Relaxed surfaces of WNbTe4 (Cm)

Miller indices refer to the conventional cell with roughly a = 14.4 Å, b = 3.5 Å, c = 6.5 Å, beta = 110.5°. A slab's termination, or an adsorbate's site, needn't be the most stable one. Unless it was free, the lattice is the bulk crystal's, which may come from another functional.

A (100) slab (2 Nb, 8 Te and 2 W atoms), relaxed in r2SCAN+rVV10 with the first 4 atoms held:
12
Lattice="3.5462 0 0 0 6.5203 0 0 0 25.7057" pbc="T T F"
Te 0 2.365 10.844
Te 1.773 5.59 11.537
Te 1.773 1.994 14.169
Te 0 5.369 14.822
Te 0 4.53 7.398
Te 1.773 1.421 7.975
W 1.773 3.936 9.377
Nb 0 6.289 9.545
W 0 1.36 16.13
Nb 1.773 3.709 16.311
Te 1.773 6.318 17.668
Te 0 2.999 18.322

A (31-1) slab (5 Nb, 20 Te and 5 W atoms), relaxed in r2SCAN+rVV10 with the first 6 atoms held:
30
Lattice="7.4222 0 0 2.6194 7.6032 0 0 0 26.4124" pbc="T T F"
Te 7.825 5.884 12.945
Nb 5.519 7.572 12.946
Te 1.444 2.297 13.138
Te 4.013 5.277 13.192
W 10.035 7.599 13.423
Te 5.186 1.687 13.467
Te 3.938 4.054 6.565
Te 7.509 2.841 7.168
Te 7.57 7.194 7.55
Nb 9.016 4.951 7.762
Te 3.98 6.714 7.858
W 6.13 4.941 8.028
Nb 7.225 6.263 10.227
Te 3.157 0.952 10.344
Te 2.125 4.447 10.281
Te 5.672 3.903 10.386
Te 6.928 0.402 10.67
W 4.309 6.261 10.692
Nb 1.221 1.32 15.72
Te 6.087 7.148 15.724
Te 2.311 6.623 15.947
Te 7.195 3.661 16.013
Te 3.499 3.16 16.069
W 5.714 1.298 16.152
Nb 6.773 2.587 18.425
W 3.888 2.501 18.502
Te 1.646 0.76 18.577
Te 5.329 0.285 18.692
Te 5.227 4.585 19.364
Te 1.697 3.384 19.887

A (311) slab (5 Nb, 20 Te and 5 W atoms), relaxed in r2SCAN+rVV10 with the first 14 atoms held:
30
Lattice="7.4222 0 0 0.2802 8.9888 0 0 0 28.4436" pbc="T T F"
Nb 3.825 1.238 11.774
W 0.919 0.805 11.978
Te 0.905 7.091 12.089
Te 4.716 7.548 12.559
Te 6.111 1.398 13.563
Te 2.369 1.932 14.005
Nb 2.411 8.18 14.124
W 6.927 7.748 14.328
Te 6.633 5.045 14.438
Te 3.022 5.502 14.909
Te 4.697 8.341 15.912
Te 0.955 8.875 16.355
Nb 0.717 6.135 16.473
W 5.233 5.702 16.677
Te 4.118 2.857 7.452
Te 0.536 3.822 8.39
Nb 5.636 2.899 9.635
Te 2.254 0.162 9.674
W 2.741 2.743 9.71
Te 6.157 0.344 10.073
Te 0.58 3.516 11.308
Te 4.194 4.021 11.601
Te 4.839 2.988 16.773
Te 1.144 3.377 17.126
Te 3.017 6.598 18.384
W 3.385 4.075 18.705
Nb 6.28 4.158 18.773
Te 6.707 6.806 18.776
Te 1.205 3.08 20.049
Te 4.714 3.952 20.955

A (001) slab (3 Nb, 12 Te and 3 W atoms), relaxed in r2SCAN+rVV10 with the first 6 atoms held:
18
Lattice="3.5462 0 0 1.7731 7.2513 0 0 0 31.1919" pbc="T T F"
Te 1.773 2.68 13.486
Te 1.773 6.691 14.32
W 3.546 4.63 14.429
Te 3.546 3.177 16.747
Nb 1.773 5.283 16.688
Te 1.773 0.027 17.706
Te 1.773 0.632 7.051
Te 1.773 4.26 8.093
W 3.546 2.225 8.384
Nb 1.773 2.957 10.601
Te 3.546 0.835 10.68
Te 3.546 4.948 11.599
Te 1.773 5.02 19.589
Te 3.546 1.796 20.408
W 3.547 6.968 20.523
Nb 3.547 0.439 22.758
Te 3.547 5.54 22.868
Te 1.773 2.136 24.112

A (511) slab (6 Nb, 24 Te and 6 W atoms), relaxed in r2SCAN+rVV10 with the first 20 atoms held:
36
Lattice="7.4222 0 0 1.9745 11.2819 0 0 0 28.6833" pbc="T T F"
Nb 5.8 10.579 11.479
W 2.893 10.113 11.589
Te 6.411 7.796 11.689
Te 4.063 2.002 11.934
Te 0.905 4.956 13.006
Te 8.086 10.363 13.262
Nb 4.105 8.089 13.351
W 8.621 7.623 13.46
Te 4.716 5.305 13.561
Te 4.344 10.793 13.806
Te 6.633 2.466 14.878
Te 6.391 7.873 15.134
Nb 2.411 5.598 15.223
W 6.927 5.133 15.332
Te 3.022 2.815 15.433
Te 2.649 8.303 15.678
Te 6.913 11.258 16.749
Te 4.697 5.383 17.005
Nb 0.717 3.108 17.095
W 5.233 2.643 17.204
Te 4.056 1.794 7.608
Te 0.463 2.522 8.714
Te 4.22 9.954 9.204
Te 8.113 10.077 9.644
W 2.671 1.194 9.781
Nb 5.55 1.382 9.77
Te 2.59 7.441 11.135
Te 0.503 1.615 11.504
Te 1.21 0.278 17.171
Te 8.368 5.834 17.547
W 3.463 0.641 18.853
Nb 6.341 0.722 18.946
Te 3.027 3.172 19.048
Te 6.713 3.321 19.476
Te 3.245 10.676 19.959
Te 4.775 0.093 21.045

A (111) slab (5 Nb, 20 Te and 5 W atoms), relaxed in r2SCAN+rVV10 with the first 14 atoms held:
30
Lattice="7.4222 0 0 -1.4141 7.3297 0 0 0 29.7738" pbc="T T F"
Nb 3.825 4.118 11.849
W 0.919 3.774 12.181
Te 0.625 1.249 13.152
Te 4.436 1.832 13.451
Te 6.111 4.843 13.492
Te 2.369 5.49 13.74
Nb 2.131 2.933 14.731
W 6.647 2.589 15.063
Te 6.353 0.064 16.034
Te 2.742 0.647 16.333
Te 4.417 3.658 16.373
Te 0.675 4.306 16.621
Nb 0.436 1.748 17.612
W 4.952 1.404 17.944
Te 4.089 4.381 7.221
Te 0.534 5.629 7.81
Nb 5.622 5.147 9.253
W 2.72 4.967 9.409
Te 2.248 2.495 10.148
Te 6.157 2.883 10.493
Te 0.565 6.167 10.718
Te 4.172 6.717 10.857
Te 3.15 6.181 18.83
Te -0.549 6.616 19.083
Te 2.726 2.68 19.32
Te 6.438 3.028 19.651
W 3.1 0.388 20.402
Nb 6.011 0.505 20.426
Te -0.492 7.193 21.989
Te 4.447 0.945 22.573

A (40-3) slab (5 Nb, 20 Te and 5 W atoms), relaxed in r2SCAN+rVV10 with the first 14 atoms held:
30
Lattice="3.5462 0 0 1.7731 21.0208 0 0 0 29.2958" pbc="T T F"
Te 1.773 3.385 12.438
Te 3.546 7.655 12.498
Te 3.546 13.726 13.495
W 1.773 19.376 13.495
Nb 3.546 5.134 13.611
Te 1.773 10.779 13.698
Te 1.773 16.849 14.54
Te 1.773 0.098 14.601
Te 1.773 6.169 15.598
W 3.546 11.82 15.597
Nb 3.546 18.598 15.714
Te 3.546 3.222 15.801
Te 3.546 9.292 16.643
Te 1.773 13.562 16.704
Te 1.773 13.147 7.29
W 3.546 13.519 9.327
Te 3.546 5.552 9.385
Te 3.546 10.993 10.274
Te 1.773 15.304 10.357
W 1.773 5.898 11.431
Nb 1.773 12.743 11.518
Te 3.546 18.991 11.473
W 1.773 4.224 17.697
Nb 1.773 11.073 17.82
Te 1.773 19.132 17.8
Te 1.773 1.685 18.734
Te 3.546 5.981 18.82
Nb 3.546 3.49 19.919
Te 3.546 11.584 19.938
Te 1.773 4.022 22.025

A (11-1) slab (5 Nb, 20 Te and 5 W atoms), relaxed in r2SCAN+rVV10 with the first 10 atoms held:
30
Lattice="7.4222 0 0 -3.1085 6.7869 0 0 0 29.1199" pbc="T T F"
Te 5.478 2.514 12.345
Te 1.797 1.822 12.395
Te 0.625 5.21 13.613
Te 4.436 5.866 13.636
Nb 5.239 0.618 14.327
W 2.333 0.448 14.774
Te 0.103 1.973 15.507
Te 3.783 2.664 15.456
Te -1.07 5.361 16.725
Te 2.742 6.016 16.748
Te 0.547 6.685 6.986
Te 4.102 5.26 7.1
Nb 1.307 0.194 8.45
W 5.837 0.089 8.692
Te -0.14 2.329 9.146
Te 3.688 1.801 9.256
Te 2.267 5.024 10.485
Te -1.28 5.563 10.593
Nb 6.917 0.465 11.264
W 4.016 0.286 11.682
Nb 3.567 0.775 17.471
W 0.651 0.593 17.849
Te 5.842 2.343 18.5
Te 2.105 2.823 18.635
Te 4.54 5.522 19.849
Te 0.84 5.986 19.928
W 6.187 0.836 20.526
Nb 1.672 0.949 20.49
Te 4.007 1.172 22.149
Te 0.114 2.448 22.093

A (203) slab (6 Nb, 24 Te and 6 W atoms), relaxed in r2SCAN+rVV10 with the first 14 atoms held:
36
Lattice="3.5462 0 0 1.7731 24.8283 0 0 0 26.8966" pbc="T T F"
W 3.546 7.479 11.563
Nb 3.546 15.696 11.812
Te 1.773 17.881 12.309
Te 1.773 13.669 12.386
Te 3.546 2.421 12.731
Te 1.773 23.157 12.907
W 1.773 0.45 13.343
Nb 1.773 8.667 13.593
Te 3.546 10.851 14.089
Te 3.546 6.64 14.166
Te 3.546 20.22 14.511
Te 3.546 16.128 14.687
W 1.773 18.249 15.123
Nb 3.546 1.637 15.373
Te 1.773 19.57 7.242
Te 1.773 23.337 7.29
W 3.546 21.461 8.104
Te 3.546 12.594 8.925
Te 3.546 16.374 9.066
W 1.773 14.467 9.826
Nb 1.773 22.753 10.07
Te 1.773 0.158 10.491
Te 1.773 5.618 10.646
Te 3.546 20.715 10.674
Te 1.773 9.397 10.845
Te 3.546 24.412 15.967
Te 1.773 3.636 16.241
Te 1.773 13.193 16.277
Te 1.773 9.037 16.487
W 3.546 11.198 16.878
Nb 3.546 19.486 17.123
Te 1.773 17.431 17.748
Te 1.773 21.471 18.005
Nb 1.773 12.441 18.879
Te 3.546 10.377 19.494
Te 3.546 14.422 19.776

A (101) slab (5 Nb, 20 Te and 5 W atoms), relaxed in r2SCAN+rVV10 with the first 12 atoms held:
30
Lattice="3.5462 0 0 0 17.8878 0 0 0 28.1431" pbc="T T F"
Te 0 3.588 12.332
Nb 1.773 9.888 12.568
Te 0 12.111 12.845
Te 0 17.421 12.915
W 1.773 1.687 13.137
Te 0 7.929 13.34
Te 1.773 14.659 14.803
Nb 0 3.071 15.039
Te 1.773 5.294 15.316
Te 1.773 10.603 15.386
W 0 12.758 15.608
Te 1.773 1.111 15.811
Te 0 17.028 7.314
Te 0 13.276 7.628
W 1.773 15.239 8.308
Te 1.773 10.278 9.761
Te 1.773 6.499 10.022
Nb 0 16.717 10.134
Te 1.773 1.092 10.331
W 0 8.461 10.714
Te 1.773 14.752 10.939
Te 0 7.871 17.241
Nb 1.773 14.197 17.474
Te 0 3.766 17.88
W 1.773 5.952 18.048
Te 0 16.266 18.146
Te 0 12.214 18.303
Nb 0 7.386 19.907
Te 1.773 9.442 20.615
Te 1.773 5.396 20.73

A (10-1) slab (5 Nb, 20 Te and 5 W atoms), relaxed in r2SCAN+rVV10 with the first 18 atoms held:
30
Lattice="3.5462 0 0 0 13.6272 0 0 0 33.5859" pbc="T T F"
W 0 12.975 12.35
Te 1.773 1.24 13.174
Te 1.773 7.392 13.222
Te 0 10.639 13.772
Te 0 4.511 13.877
Nb 1.773 12.548 14.662
W 1.773 5.833 15.593
Te 0 7.726 16.417
Te 0 0.25 16.465
Te 1.773 3.497 17.016
Te 1.773 10.997 17.121
Nb 0 5.406 17.906
W 0 12.318 18.837
Te 1.773 0.584 19.661
Te 1.773 6.736 19.709
Te 0 9.982 20.26
Te 0 3.855 20.364
Nb 1.773 11.891 21.149
Te 0 5.855 7.187
W 1.773 6.534 9.142
Te 0 8.458 9.886
Te 1.773 12.254 10.406
Te 1.773 4.183 10.463
Nb 0 6.102 11.423
W 1.773 5.151 22.083
Te 0 7.059 22.924
Te 0 12.76 23.151
Te 1.773 2.796 23.489
Nb 0 4.76 24.385
Te 1.773 5.602 26.385

A (20-1) slab (3 Nb, 12 Te and 3 W atoms), relaxed in r2SCAN+rVV10 with the first 8 atoms held:
18
Lattice="3.5462 0 0 1.7731 7.8439 0 0 0 32.2796" pbc="T T F"
Te 3.546 4.076 13.025
Te 1.773 6.97 13.619
W 1.773 4.57 15.134
Te 1.773 1.855 15.464
Te 3.546 5.952 16.667
Nb 3.546 3.225 17.063
Te 3.546 0.796 18.66
Te 1.773 3.69 19.255
Te 1.773 0.274 7.476
W 3.546 0.037 9.534
Te 1.773 5.199 9.773
Te 1.773 1.455 11.014
Nb 3.546 6.538 11.449
W 1.773 1.264 20.757
Te 3.546 6.396 21.124
Te 3.546 2.651 22.31
Nb 1.773 7.803 22.718
Te 3.546 7.715 24.89
